Relaxed structures: amorphous SiO2/HfO2 with an oxide layer of 75% Pb and 25% Nb

Each slab has the added oxide between SiO2 below and HfO2 above. Learned potentials melted, quenched and relaxed it. DFT then relaxed only its middle, for up to 12 steps.

A slab (Hf24Nb2O107Pb6Si24), relaxed in r2SCAN:
163
Lattice="10.5 0 0 0 10.5 0 0 0 30" pbc="T T F"
O 6.88 1.986 5.402
O 9.453 3.037 5.392
O 0.9 5.006 5.496
O 8.8 5.603 5.617
O 7.811 8.13 5.637
O 8.746 0.333 5.775
O 3.539 5.602 5.793
O 6.226 5.941 5.896
Si 8.409 1.913 5.978
Si 9.922 4.499 6.012
O 1.839 7.519 6.006
O 4.389 0.881 6.055
O 4.967 3.49 6.101
Si 7.684 6.596 6.239
Si 5.539 1.998 6.325
Si 2.026 5.938 6.259
O 10.185 8.838 6.325
O 2.057 10.131 6.307
Si 4.941 5.082 6.412
Si 8.664 9.329 6.386
Si 1.22 8.806 6.749
Si 3.386 0.126 7.096
O 8.416 2.32 7.549
O 10.035 4.465 7.641
O 3.985 9.291 7.782
O 5.978 1.661 7.871
O 1.813 5.718 7.86
O 7.998 6.759 7.853
O 8.048 9.364 7.906
O 4.933 5.23 8.015
O 3.024 1.074 8.339
O 1.68 3.224 8.438
O 1.264 8.725 8.37
Si 0.859 4.606 8.555
O 5.887 7.891 8.564
Si 7.259 2.281 8.665
Si 7.469 8.053 8.705
Si 4.512 8.521 9.083
Si 2.764 2.358 9.252
O 6.686 3.683 9.306
Si 5.212 4.391 9.37
O 4.096 3.228 9.546
O 3.525 7.3 9.502
O 10.255 10.343 9.75
O 7.953 1.411 9.845
Si 0.837 9.128 9.876
O 0.397 4.862 10.069
O 7.792 8.148 10.267
O 4.688 9.512 10.343
Si 9.167 0.679 10.642
O 5.045 5.465 10.617
O 2.149 1.892 10.667
O 0.189 7.904 10.717
O 2.141 9.526 10.762
Si 3.754 6.448 10.859
O 2.558 5.5 11.304
O 10.066 1.775 11.434
Si 1.043 4.999 11.543
Si 3.567 9.264 11.493
O 8.478 10.213 11.722
Si 7.793 8.735 11.807
Si 1.092 2.07 11.873
O 3.814 7.667 11.984
Si 10.403 7.557 12.297
O 1.118 3.613 12.352
O 0.174 5.962 12.466
O 8.837 7.772 12.612
O 6.434 8.755 12.612
O 3.764 10.265 12.705
O 1.547 1.192 13.141
O 0.856 8.333 13.308
Si 2.881 0.544 13.834
Pb 5.602 7.215 13.97
O 3.798 1.632 14.583
O 2.41 9.93 14.901
Hf 1.516 8.141 15.211
Pb 6.857 3.701 15.4
O 2.87 6.794 15.376
Pb 2.143 3.684 15.583
O 5.199 5.037 15.846
O 10.076 7.437 15.767
O 5.285 8.063 16.073
O 0.139 4.68 16.274
Pb 4.535 0.546 16.441
Pb 10.485 0.226 16.586
O 6.443 1.953 16.791
O 7.896 5.302 16.757
Hf 4.247 6.379 16.842
O 1.646 1.777 16.94
Nb 9.692 6.049 16.915
O 1.485 8.886 17.091
O 2.927 4.766 17.407
Pb 7.092 8.682 17.718
O 8.617 0.452 18.291
O 0.434 6.509 18.5
O 5.682 6.645 18.498
O 8.507 6.862 18.529
O 5.945 0.016 18.707
Hf 7.15 1.751 18.696
O 8.354 3.489 18.671
O 3.082 7.095 18.658
O 0.566 0.004 18.828
O 5.78 3.661 18.774
Hf 1.714 1.759 18.931
O 0.654 3.55 18.857
Hf 7.277 5.231 18.904
O 3.141 0.21 19.066
Hf 1.934 5.186 19.089
Hf 2.003 8.906 19.05
O 3.19 2.92 19.629
Hf 9.547 0.062 20.218
Hf 4.6 7.044 20.241
Hf 9.737 7.037 20.238
Hf 9.69 3.479 20.281
Nb 4.75 3.638 20.319
O 8.719 8.788 20.286
Hf 4.775 10.301 20.294
O 3.518 5.256 20.42
O 8.454 1.748 20.516
O 8.616 5.267 20.468
O 3.466 8.722 20.497
O 0.768 8.524 20.606
O 0.591 1.737 20.714
O 5.638 1.804 20.651
O 5.979 5.266 20.726
O 5.917 8.652 20.719
O 0.672 5.272 20.778
O 4.754 3.484 22.382
O 10.003 3.48 22.373
O 4.754 6.985 22.381
O 10.002 6.983 22.374
O 4.755 10.487 22.381
O 10.004 10.484 22.378
O 2.034 3.486 22.569
O 7.283 3.487 22.575
O 2.033 6.984 22.573
O 7.283 6.988 22.581
O 2.035 10.483 22.572
O 7.284 10.489 22.576
Hf 0.919 1.734 22.855
Hf 6.168 1.737 22.865
Hf 0.921 5.233 22.856
Hf 6.171 5.237 22.866
Hf 0.921 8.734 22.857
Hf 6.172 8.738 22.864
Hf 3.505 3.484 23.964
Hf 8.759 3.484 23.962
Hf 3.507 6.983 23.965
Hf 8.761 6.984 23.965
Hf 3.507 10.484 23.964
Hf 8.758 10.486 23.964
O 4.804 1.734 24.341
O 10.056 1.735 24.334
O 4.805 5.236 24.34
O 10.057 5.232 24.331
O 4.805 8.734 24.337
O 10.057 8.729 24.333
O 2.362 1.737 24.38
O 7.613 1.738 24.389
O 2.362 5.234 24.386
O 7.615 5.235 24.392
O 2.362 8.735 24.387
O 7.615 8.74 24.391

A slab (Hf24Nb2O107Pb6Si24), relaxed in r2SCAN:
163
Lattice="10.5 0 0 0 10.5 0 0 0 30" pbc="T T F"
O 8.882 0.385 5.145
O 0.942 1.291 5.239
O 3.593 0.827 5.372
O 0.524 9.231 5.368
O 6.196 0.616 5.458
O 0.556 6.672 5.6
Si 10.387 0.167 5.725
O 7.774 2.646 5.938
O 2.601 3.229 5.881
Si 7.65 1.052 5.991
Si 2.325 1.642 5.981
O 9.667 4.363 6.097
O 2.803 8.039 6.104
Si 1.197 8.036 6.221
O 5.389 7.23 6.287
Si 4.857 0.524 6.356
O 7.023 5.058 6.361
Si 8.195 3.984 6.717
O 4.294 5.002 6.692
Si 0.125 5.529 6.666
Si 5.708 5.776 6.949
Si 4.173 8.086 6.965
Si 2.924 4.26 7.096
O 4.696 9.592 7.057
O 10.269 0.291 7.336
O 1.544 5.079 7.326
O 7.701 0.554 7.543
O 2.305 1.253 7.585
O 4.858 1.587 7.614
O 9.619 6.216 7.76
O 0.794 8.129 7.818
O 8.791 8.791 8.24
Si 8.999 10.402 8.246
O 8.339 3.732 8.314
Si 3.509 1.893 8.491
O 3.242 3.494 8.501
O 5.988 5.991 8.537
O 3.883 7.493 8.459
Si 9.894 7.629 8.496
Si 7.129 4.743 9.2
O 9.341 0.442 9.714
O 5.119 9.295 9.87
O 6.331 3.579 9.972
Si 4.11 7.993 9.973
O 3.363 1.545 10.071
O 10.034 7.307 10.067
O 7.9 5.69 10.268
O 2.678 8.542 10.582
O 1.225 0.106 10.971
O 6.133 1.085 11.05
Si 9.251 6.234 10.997
O 4.618 6.865 10.972
Si 10.204 0.679 11.054
O 1.911 3.581 11.225
Si 5.584 10.059 11.223
Si 6.044 2.707 11.335
O 10.183 4.975 11.325
O 10.153 2.256 11.395
Si 3.083 2.476 11.436
Si 2.466 9.754 11.614
O 4.524 3.145 11.735
Si 0.416 3.623 11.886
O 6.642 9.065 11.954
O 4.078 10.227 11.978
O 8.711 7.135 12.247
O 9.432 10.29 12.177
O 7.033 3.151 12.51
Pb 6.086 6.655 12.49
O 2.618 1.635 12.749
Nb 8.554 8.925 13.156
O 2.105 9.424 13.189
O 0.358 3.719 13.479
Hf 3.477 0.402 14.139
Pb 1.51 7.433 14.134
O 7.536 10.497 14.07
Pb 7.901 2.355 14.31
O 9.97 8.526 14.262
O 7.213 8.111 14.404
O 4.723 1.901 14.538
O 4.932 9.564 14.473
Si 6.476 9.504 14.898
Pb 1.416 3.206 15.346
O 3.553 4.224 15.414
Si 4.748 3.118 15.577
O 2.333 0.952 15.741
O 6.334 3.356 15.908
O 1.935 8.36 16.073
Pb 0.441 10.044 16.295
O 6.444 6.261 16.391
O 6.715 9.8 16.428
Pb 8.647 6.304 16.529
O 4.336 2.693 17.139
O 4.127 6.414 17.317
O 4.132 9.872 17.369
Hf 3.147 8.115 17.815
Hf 3.233 1.087 17.993
O 7.55 1.249 17.998
O 7.694 4.597 17.981
Hf 3.25 4.666 17.957
O 1.783 6.167 18.043
O 7.692 7.777 17.986
O 1.947 2.885 18.074
Hf 6.341 2.891 18.092
Nb 6.03 6.403 18.147
O 1.709 10.014 18.152
Hf 6.059 9.966 18.25
O 5.174 4.616 18.666
O 5.207 8.095 18.713
O 5.13 1.197 18.839
O 9.635 6.32 19.048
O 9.656 2.842 19.094
O 9.586 9.839 19.054
Hf 8.679 1.114 19.694
Hf 8.71 4.582 19.747
Hf 8.667 8.078 19.733
O 2.62 8.1 19.795
O 2.644 1.111 19.931
O 2.714 4.607 19.904
Hf 1.099 6.327 19.935
Hf 1.103 2.842 19.962
O 7.175 2.909 20.041
O 7.129 6.313 20.042
Hf 1.027 9.842 20.046
O 7.173 9.815 20.025
O 0.144 1.1 20.535
O 0.194 4.593 20.529
O 0.13 8.067 20.509
O 4.613 6.357 21.245
O 4.619 9.846 21.232
O 4.618 2.853 21.272
O 8.059 1.094 21.685
O 8.07 4.603 21.71
O 8.053 8.089 21.706
Hf 3.676 1.107 21.791
O 2.146 2.855 21.807
Hf 3.676 4.605 21.802
O 2.15 6.375 21.799
Hf 3.657 8.093 21.775
O 2.152 9.818 21.814
Hf 6.559 2.85 22.073
Hf 6.559 6.353 22.073
Hf 6.559 9.851 22.076
O 5.669 1.1 22.698
O 10.144 2.841 22.729
O 5.671 4.601 22.691
O 10.143 6.346 22.732
O 5.668 8.101 22.7
O 10.143 9.845 22.741
Hf 9.081 1.099 23.445
Hf 9.083 4.599 23.433
Hf 9.081 8.099 23.441
O 2.721 1.097 23.619
O 2.723 4.601 23.617
O 2.725 8.099 23.629
Hf 1.395 2.846 23.666
Hf 1.396 6.347 23.668
Hf 1.396 9.844 23.671
O 7.867 2.848 23.792
O 7.865 6.343 23.788
O 7.864 9.845 23.799
O 0.356 1.099 24.515
O 0.356 4.594 24.505
O 0.355 8.093 24.513

A slab (Hf24Nb2O107Pb6Si24), relaxed in r2SCAN:
163
Lattice="10.5 0 0 0 10.5 0 0 0 30" pbc="T T F"
O 8.595 2.858 5.359
O 0.786 3.398 5.535
O 10.207 0.818 5.623
O 5.875 2.416 5.68
O 2.65 5.409 5.697
O 3.262 2.797 5.834
O 3.583 8.041 5.907
O 1.741 9.798 5.899
Si 10.053 2.413 5.961
O 4.184 0.282 6.119
Si 2.167 3.931 6.238
Si 7.246 3.088 6.26
O 9.866 8.601 6.317
Si 4.482 1.883 6.364
Si 0.245 10.005 6.433
O 7.181 4.684 6.543
O 5.073 6.066 6.471
Si 3.532 6.531 6.511
O 7.477 7.368 6.509
Si 3.209 9.513 6.495
Si 6.567 6.095 7.046
Si 8.673 8.107 7.341
O 10.048 2.59 7.571
O 7.49 2.323 7.669
O 2.063 4.099 7.873
O 4.572 2.184 7.954
O 2.935 6.519 8.032
O 0.291 10.341 8.024
O 3.147 9.309 8.097
O 8.343 9.506 8.136
Si 8.811 2.454 8.591
O 8.938 7.068 8.61
O 6.499 6.269 8.667
Si 2.335 5.307 8.944
Si 9.527 10.202 9.033
Si 4.033 9.51 9.408
O 8.987 1.132 9.488
Si 4.879 2.043 9.54
O 8.694 3.642 9.637
O 4.885 0.303 9.662
O 0.945 5.497 9.737
Si 7.713 6.603 9.688
O 6.192 2.907 9.948
O 3.503 5.49 10.143
O 4.071 8.223 10.265
O 9.908 9.342 10.327
O 3.67 2.442 10.506
O 7.63 7.95 10.569
Si 7.433 3.763 10.666
O 7.437 5.386 10.749
Si 3.498 6.841 11.079
Si 0.738 6.058 11.288
O 9.862 6.907 11.322
Si 9.075 8.309 11.269
O 1.962 7.154 11.438
O 7.651 3.139 12.123
Si 3.702 2.425 12.189
O 0.76 4.936 12.397
O 4.419 6.856 12.377
O 7.246 0.546 12.465
O 5.272 2.278 12.549
O 3.002 1.028 12.588
O 8.749 8.903 12.699
O 3.122 3.751 12.813
O 6.091 8.745 12.948
Si 6.798 2.018 12.975
Si 7.409 9.632 13.273
O 3.512 9.141 13.442
Si 4.724 8.077 13.494
Si 2.777 0.043 13.879
Nb 1.64 4.407 14.153
O 1.208 10.383 14.156
O 6.974 2.178 14.559
Pb 5.44 5.157 14.564
O 1.14 2.809 14.828
O 7.622 9.835 14.816
O 4.825 7.342 14.905
O 0.77 5.683 15.1
O 3.263 4.914 15.243
O 3.363 0.646 15.287
Hf 0.877 0.894 15.883
Hf 7.566 0.939 16.047
O 9.466 1.175 16.014
Pb 2.635 6.919 16.38
Pb 9.37 7.658 16.391
O 5.995 4.992 16.677
Pb 8.22 4.301 16.996
O 1.169 9.775 17.026
Pb 3.736 3.287 17.059
O 6.342 10.126 17.079
Pb 3.935 9.945 17.183
O 1.694 2.02 17.439
O 7.137 2.346 17.493
O 7.357 7.145 17.533
O 0.357 7.055 17.96
O 9.091 9.126 18.145
O 3.889 6.439 18.316
Hf 5.916 5.939 18.526
Hf 7.115 8.975 18.478
O 4.494 1.054 18.707
O 10.081 1.072 18.838
O 2.305 4.208 18.777
O 5.113 3.889 18.945
O 10.316 3.966 18.907
Hf 0.558 9.282 18.934
O 7.657 4.907 19.144
Nb 1.024 2.357 19.183
Hf 6.212 2.107 19.297
Hf 1.101 5.872 19.417
O 5.72 7.864 19.376
O 1.876 0.289 19.534
O 1.971 7.982 19.638
O 7.184 0.167 19.695
Hf 3.696 4.193 20.445
Hf 3.837 7.502 20.36
Hf 3.531 0.707 20.514
Hf 8.962 0.741 20.491
O 7.727 2.521 20.517
Hf 8.982 4.153 20.463
O 2.369 2.51 20.578
O 2.541 5.827 20.804
O 5.063 5.799 20.811
O 10.217 5.763 20.847
O 10.11 9.599 20.78
O 10.232 2.433 20.949
O 4.356 9.429 20.879
O 4.91 2.324 20.951
O 3.733 0.653 22.582
O 8.983 0.659 22.576
O 3.729 4.156 22.58
O 8.978 4.158 22.577
O 8.981 7.65 22.58
O 3.731 7.656 22.583
O 1.008 0.651 22.778
O 6.26 0.653 22.769
O 1.006 4.153 22.782
O 6.256 4.153 22.77
O 1.008 7.647 22.781
O 6.258 7.653 22.771
Hf 5.142 2.402 23.061
Hf 10.394 2.402 23.064
Hf 5.142 5.903 23.06
Hf 10.392 5.9 23.07
Hf 5.142 9.403 23.064
Hf 10.395 9.4 23.063
Hf 2.479 0.65 24.167
Hf 7.729 0.653 24.159
Hf 2.48 4.15 24.168
Hf 7.726 4.152 24.161
Hf 2.48 7.649 24.17
Hf 7.727 7.651 24.162
O 3.773 2.402 24.534
O 9.021 2.405 24.532
O 3.776 5.903 24.536
O 9.021 5.902 24.541
O 3.773 9.405 24.539
O 9.021 9.405 24.53
O 1.331 2.401 24.594
O 6.579 2.402 24.587
O 1.333 5.9 24.6
O 6.58 5.903 24.585
O 1.331 9.399 24.593
O 6.581 9.403 24.588

A slab (Hf24Nb2O107Pb6Si24), relaxed in r2SCAN:
163
Lattice="10.5 0 0 0 10.5 0 0 0 30" pbc="T T F"
O 2.804 2.815 5.397
O 8.186 3.61 5.378
O 5.684 2.677 5.544
O 4.209 0.537 5.608
O 9.304 6.249 5.635
O 0.268 4.088 5.718
O 7.726 0.898 5.762
O 0.856 7.983 5.819
Si 4.201 2.12 5.97
O 6.186 9.282 6.04
Si 7.235 2.443 6.053
Si 9.264 4.665 6.051
O 3.549 8.567 6.128
O 8.827 8.846 6.061
Si 1.425 3.113 6.288
Si 9.853 7.605 6.371
Si 4.667 9.713 6.428
Si 7.643 9.903 6.454
O 0.707 1.694 6.682
Si 2.077 8.446 6.803
O 1.689 9.894 7.408
O 4.124 2.274 7.576
O 8.797 4.752 7.606
O 7.365 2.613 7.675
O 1.978 3.761 7.674
Si 0.971 0.713 7.965
O 2.145 7.383 8.036
O 10.065 7.369 7.997
O 4.688 10.034 8.017
O 7.71 10.076 8.064
Si 2.926 2.761 8.543
Si 7.881 3.848 8.593
O 10.11 0.345 8.728
O 1.993 1.491 8.973
Si 0.854 7.152 9
O 6.73 4.964 9.17
O 5.743 7.704 9.166
Si 8.74 10.239 9.299
Si 4.974 9.159 9.37
O 0.483 5.676 9.637
O 8.987 3.668 9.808
O 3.481 3.373 9.915
Si 6.229 6.331 10.002
O 8.947 8.813 10.033
O 3.524 8.948 10.034
O 1.059 8.126 10.249
O 8.077 0.738 10.391
O 5.71 10.168 10.38
Si 10.286 4.451 10.474
O 0.972 3.365 10.71
O 4.937 5.951 10.913
O 7.462 6.841 10.959
Si 2.373 8.583 11.065
Si 2.5 3.374 11.22
Si 6.889 0.156 11.359
Si 8.4 8.123 11.406
O 1.771 9.876 11.877
O 9.894 4.906 11.974
O 2.906 7.373 12.01
O 2.733 1.994 12.06
O 2.917 4.679 12.065
O 7.465 9.297 12.083
Si 3.87 6.029 12.171
O 6.51 1.172 12.518
O 9.455 7.729 12.52
Si 2.296 0.61 12.817
O 3.686 10.462 13.326
Pb 5.278 2.827 13.549
Si 10.281 5.069 13.538
O 4.633 6.017 13.564
O 1.265 0.922 13.997
O 0.886 6.118 13.957
Pb 0.461 8.212 14.066
Pb 6.571 7.018 14.196
O 0.066 3.608 14.31
O 8.869 5.339 14.348
O 5.779 9.126 14.271
Pb 7.58 0.284 14.619
Si 4.581 10.118 14.598
O 7.394 2.802 14.69
O 5.369 1.049 14.992
O 3.135 2.805 15.356
Hf 1.205 2.267 15.534
Nb 8.69 3.78 15.506
O 3.795 9.904 15.99
O 9.756 2.566 16.487
O 7.039 7.448 16.537
O 9.365 9.579 16.709
O 7.887 4.78 16.844
O 4.761 5.583 16.772
Hf 3.59 4.011 16.935
Hf 4.871 0.698 17.089
O 1.155 0.926 17.111
O 6.61 10.394 17.085
O 1.538 3.679 17.221
O 1.375 8.354 17.245
O 5.157 2.722 17.311
Hf 6.475 5.867 17.726
Hf 7.787 8.891 17.749
Nb 0.444 9.683 17.927
Pb 0.174 6.016 18.135
Hf 0.255 2.45 18.539
O 9.62 0.84 18.928
O 9.556 4.015 18.939
O 3.74 4.117 18.934
O 9.614 8.197 18.877
O 4.273 0.967 18.983
O 7.093 7.224 19.08
O 6.557 4.522 19.349
Hf 5.301 2.83 19.447
O 1.554 10.089 19.536
O 7.386 9.646 19.658
O 1.365 5.629 19.909
O 1.643 2.474 19.974
O 7.005 2.178 20.226
Pb 2.931 7.71 20.295
Hf 2.899 0.699 20.513
Hf 8.404 0.687 20.519
Hf 8.266 4.075 20.479
Hf 8.385 7.879 20.527
Hf 2.634 4.339 20.613
O 4.076 2.553 21.048
O 8.989 5.961 20.953
O 9.384 2.493 21.098
O 3.956 5.823 21.077
O 3.963 9.626 21.083
O 9.407 9.507 21.164
O 2.819 0.744 22.696
O 8.07 0.738 22.697
O 2.816 4.233 22.693
O 8.066 4.241 22.696
O 2.821 7.739 22.692
O 8.069 7.738 22.697
O 0.096 0.738 22.894
O 5.349 0.739 22.887
O 0.094 4.239 22.892
O 5.345 4.236 22.89
O 0.097 7.737 22.886
O 5.347 7.739 22.893
Hf 4.23 2.487 23.18
Hf 9.482 2.488 23.18
Hf 4.234 5.987 23.176
Hf 9.48 5.988 23.18
Hf 4.235 9.489 23.178
Hf 9.483 9.487 23.181
Hf 1.568 0.738 24.282
Hf 6.818 0.738 24.28
Hf 1.568 4.237 24.279
Hf 6.815 4.237 24.28
Hf 1.569 7.736 24.275
Hf 6.819 7.737 24.283
O 2.863 5.987 24.646
O 2.863 9.489 24.648
O 0.42 2.488 24.708
O 2.861 2.489 24.656
O 5.669 2.487 24.706
O 8.11 2.49 24.651
O 0.422 5.99 24.705
O 5.67 5.987 24.705
O 8.112 5.989 24.655
O 0.422 9.485 24.706
O 5.671 9.491 24.708
O 8.113 9.488 24.653

A slab (Hf24Nb2O107Pb6Si24), relaxed in r2SCAN:
163
Lattice="10.5 0 0 0 10.5 0 0 0 30" pbc="T T F"
O 7.322 1.73 5.39
O 6.641 9.567 5.469
O 9.236 10.458 5.498
O 0.609 8.67 5.614
O 7.77 4.581 5.707
O 7.495 7.1 5.655
Si 7.697 0.242 5.942
O 1.306 0.767 5.858
O 10.034 6.24 5.921
O 2.22 6.694 6.115
O 4.83 7.526 6.057
Si 6.352 8.117 6.201
Si 0.179 10.134 6.153
O 3.028 2.708 6.328
Si 7.357 3.101 6.296
Si 8.454 5.959 6.298
O 4.219 4.967 6.418
Si 0.727 7.261 6.415
Si 3.73 6.478 6.682
O 5.844 3.1 6.913
Si 1.938 1.7 7.03
Si 4.263 3.494 7.084
O 8.655 2.882 7.225
O 7.672 0.173 7.576
O 0.671 2.4 7.831
O 6.643 8.289 7.784
O 0.143 10.117 7.783
O 8.443 6.073 7.931
O 0.541 7.594 8.016
O 2.887 0.908 8.117
O 3.634 6.554 8.279
Si 9.725 2.888 8.412
Si 7.491 9.409 8.585
O 3.903 3.24 8.677
Si 0.024 8.908 8.864
O 10.012 4.357 9.047
O 8.917 8.884 9.102
Si 3.527 1.803 9.305
Si 8.999 5.564 9.331
O 4.88 1.082 9.706
O 9.226 1.971 9.709
Si 3.493 6.242 9.853
O 6.643 9.718 9.938
O 2.516 4.979 10.074
O 7.796 4.988 10.25
O 9.703 6.733 10.205
O 0.818 9.158 10.234
O 2.516 2.215 10.491
O 2.848 7.561 10.51
Si 5.894 0.405 10.731
O 4.871 5.977 10.699
Si 2.575 3.741 11.14
O 7.024 1.464 11.167
Si 8.611 1.787 11.219
Si 1.75 8.371 11.317
O 4.069 3.77 11.833
Si 7.965 4.665 11.832
Si 9.671 7.121 11.773
O 8.687 3.222 12.027
O 4.962 10.416 11.97
O 9.373 0.64 12.107
O 1.346 3.938 12.105
Si 4.941 5.115 12.101
O 0.745 7.384 12.184
O 8.918 8.472 12.235
O 2.505 9.417 12.266
O 6.49 4.732 12.466
O 8.938 5.831 12.485
Si 3.646 10.359 12.926
Si 9.023 9.881 13.168
O 4.318 5.893 13.362
O 2.889 1.176 13.526
Pb 0.904 2.572 13.666
O 7.576 10.113 13.797
Pb 6.171 8.468 14.2
O 10.198 9.613 14.287
O 4.217 9.789 14.358
Pb 10.34 7.316 14.844
O 2.378 3.867 14.983
Hf 3.508 5.502 15.163
O 1.967 6.913 15.209
Hf 3.138 0.63 15.597
O 1.178 1.19 16.009
O 5.278 4.941 16.09
O 4.29 7.309 16.218
O 6.922 8.182 16.429
O 4.197 1.827 16.568
Pb 0.992 3.87 16.841
O 0.421 8.303 16.787
Nb 0.221 10.195 16.782
O 2.627 9.673 16.851
O 8.889 10.342 16.904
Pb 6.038 2.987 16.998
Hf 2.465 7.666 17.101
Hf 5.961 6.564 17.195
O 2.624 5.475 17.256
O 7.563 5.244 17.612
Hf 7.528 9.336 18.078
O 0.479 0.003 18.58
O 5.95 10.324 18.592
O 2.018 3.395 18.832
O 4.709 6.604 18.771
O 4.752 3.737 18.86
O 9.718 3.792 18.935
O 9.812 6.718 18.867
O 7.093 7.555 18.999
Pb 3.178 1.319 19.118
O 2.099 7.254 19.121
Hf 3.2 5.163 19.214
Nb 8.642 5.303 19.159
O 8.233 10.135 19.879
O 7.048 2.14 19.971
O 7.106 5.222 20.382
Hf 0.59 6.912 20.449
Hf 10.331 0.184 20.484
Hf 6.353 0.323 20.49
O 1.446 1.527 20.523
Hf 0.583 3.392 20.474
Hf 5.845 3.531 20.536
Hf 5.774 7.034 20.466
O 1.763 5.154 20.633
O 5.152 8.866 20.919
O 4.715 1.757 20.973
O 9.782 5.322 21.008
O 4.537 5.354 20.98
O 10.27 8.722 20.991
O 9.597 1.942 21.062
O 0.597 0.055 22.643
O 5.846 0.055 22.633
O 0.595 3.553 22.64
O 5.844 3.558 22.633
O 0.597 7.059 22.639
O 5.845 7.055 22.631
O 3.318 0.059 22.826
O 8.571 0.056 22.833
O 3.314 3.556 22.825
O 8.569 3.557 22.833
O 3.319 7.057 22.833
O 8.567 7.059 22.828
Hf 4.434 1.808 23.112
Hf 9.686 1.807 23.125
Hf 4.432 5.306 23.114
Hf 9.682 5.309 23.118
Hf 4.435 8.808 23.113
Hf 9.687 8.806 23.124
Hf 1.853 0.056 24.224
Hf 7.098 0.055 24.219
Hf 1.848 3.555 24.223
Hf 7.095 3.556 24.219
Hf 1.848 7.056 24.223
Hf 7.095 7.056 24.218
O 0.554 1.808 24.6
O 2.998 1.806 24.642
O 5.802 1.809 24.586
O 8.243 1.806 24.646
O 0.55 5.311 24.591
O 2.993 5.302 24.643
O 5.798 5.307 24.59
O 8.241 5.309 24.642
O 0.556 8.805 24.598
O 2.999 8.809 24.642
O 5.802 8.807 24.587
O 8.244 8.804 24.646

A slab (Hf24Nb2O107Pb6Si24), relaxed in r2SCAN:
163
Lattice="10.5 0 0 0 10.5 0 0 0 30" pbc="T T F"
O 9.89 1.242 5.427
O 2.17 0.05 5.467
O 4.675 0.869 5.493
O 7.197 1.579 5.67
O 4.207 8.718 5.829
O 5.341 3.475 5.948
Si 0.76 0.581 6.12
Si 3.661 10.243 6.097
Si 5.706 1.906 6.212
O 4.379 6.017 6.207
O 2.787 3.875 6.309
Si 8.631 1.666 6.42
Si 4.265 4.461 6.662
Si 4.683 7.5 6.819
O 0.191 9.733 6.827
O 1.183 1.843 7.045
O 8.65 3.185 7.009
O 0.354 4.46 6.978
O 6.298 7.531 7.081
Si 1.56 3.396 7.256
O 8.454 5.859 7.384
Si 9.352 4.511 7.613
O 8.646 0.603 7.662
O 3.704 10.429 7.722
O 5.608 1.663 7.829
Si 7.62 7.162 7.968
O 8.622 8.437 7.965
Si 9.533 9.768 7.969
O 3.813 7.754 8.175
O 4.452 4.374 8.286
Si 4.726 0.668 8.752
O 2.054 3.38 8.802
O 9.582 4.357 9.209
Si 3.587 3.412 9.379
O 10.224 10.07 9.401
O 7.118 6.897 9.465
O 3.957 1.835 9.586
Si 3.323 7.285 9.64
O 2.151 6.152 9.695
O 5.48 10.227 9.814
O 2.674 8.591 10.324
O 4.629 6.737 10.432
O 10.195 2.082 10.504
Si 9.864 3.666 10.611
Si 0.068 0.505 10.678
Si 6.18 7.005 10.769
O 3.765 3.982 10.88
O 1.655 0.381 11.025
Si 1.163 6.005 11.006
O 10.442 7.03 10.96
O 0.62 4.468 11.256
Si 5.573 9.922 11.441
O 8.482 3.799 11.457
O 6.272 8.442 11.5
Si 2.513 9.596 11.573
O 6.804 5.933 11.787
O 9.671 10.445 11.914
O 4.042 9.916 12.043
O 6.001 3.47 12.21
O 6.476 0.363 12.341
Si 4.375 3.573 12.35
Si 7.266 4.486 12.309
O 2.125 6.349 12.289
Pb 9.796 8.207 12.639
O 1.639 9.017 12.816
Pb 8.262 1.326 13.053
O 3.687 2.32 13.057
O 4.051 4.867 13.313
Si 2.742 5.723 13.623
O 7.841 4.646 13.789
Pb 1.834 2.205 14.188
O 1.494 4.79 14.262
O 3.086 6.791 14.795
O 0.362 7.199 15.036
Pb 1.893 8.942 15.063
O 8.495 0.111 15.162
O 5.878 3.427 15.416
Si 0.619 5.628 15.418
Pb 6.06 10.374 15.534
Hf 7.742 4.077 15.683
O 9.693 5.015 15.78
O 0.275 1.332 16.346
O 2.869 2.108 16.268
Si 9.178 0.953 16.414
O 8.404 2.389 16.382
O 3.791 8.421 16.572
O 1.633 5.54 16.7
Pb 8.804 7.243 16.718
Hf 4.557 3.133 16.791
O 4.627 5.238 16.933
Nb 3.443 6.688 16.899
O 7.342 5.402 17.138
O 6.549 8.901 17.145
O 5.681 1.438 17.171
O 8.921 0.102 17.768
Hf 1.475 1.918 17.957
O 2.762 3.713 18.323
O 10.087 6.502 18.463
O 2.417 6.857 18.532
O 0.155 3.371 18.613
O 4.902 7.054 18.636
O 5.413 3.43 18.747
O 0.871 0.226 18.832
Hf 1.207 5.185 18.821
O 4.706 10.242 18.838
Hf 6.277 5.424 18.868
Nb 6.066 8.786 18.909
Hf 6.233 1.365 19.094
O 7.361 7.299 19.29
O 8.027 2.049 19.486
Hf 9.557 0.047 19.702
O 7.241 10.069 19.661
O 2.675 1.727 19.816
O 7.897 4.919 19.96
Hf 9.276 3.38 20.194
Hf 3.766 3.49 20.152
Hf 9.103 6.803 20.184
Hf 3.551 7.03 20.281
Hf 3.351 10.36 20.322
O 2.515 5.156 20.419
O 2.425 8.67 20.455
O 9.843 8.672 20.48
O 5.067 5.237 20.615
O 10.401 5.187 20.64
O 5.071 1.709 20.698
O 10.265 1.675 20.749
O 5.014 8.577 20.724
O 3.862 3.42 22.328
O 9.113 3.413 22.324
O 3.855 6.929 22.332
O 9.107 6.923 22.325
O 3.853 10.427 22.329
O 9.104 10.424 22.322
O 1.14 3.421 22.516
O 6.39 3.421 22.516
O 1.133 6.923 22.523
O 6.382 6.924 22.526
O 1.131 10.424 22.523
O 6.381 10.422 22.524
Hf 0.019 1.673 22.808
Hf 5.269 1.673 22.811
Hf 0.024 5.169 22.807
Hf 5.273 5.17 22.812
Hf 0.018 8.674 22.809
Hf 5.266 8.675 22.817
Hf 2.606 3.421 23.91
Hf 7.857 3.418 23.907
Hf 2.604 6.923 23.914
Hf 7.857 6.921 23.909
Hf 2.602 10.424 23.913
Hf 7.854 10.422 23.909
O 1.455 1.677 24.338
O 3.897 1.674 24.285
O 6.707 1.674 24.337
O 9.147 1.668 24.282
O 1.46 5.17 24.336
O 3.901 5.172 24.281
O 6.713 5.169 24.337
O 9.152 5.168 24.275
O 1.455 8.674 24.336
O 3.896 8.678 24.289
O 6.708 8.672 24.339
O 9.148 8.673 24.279
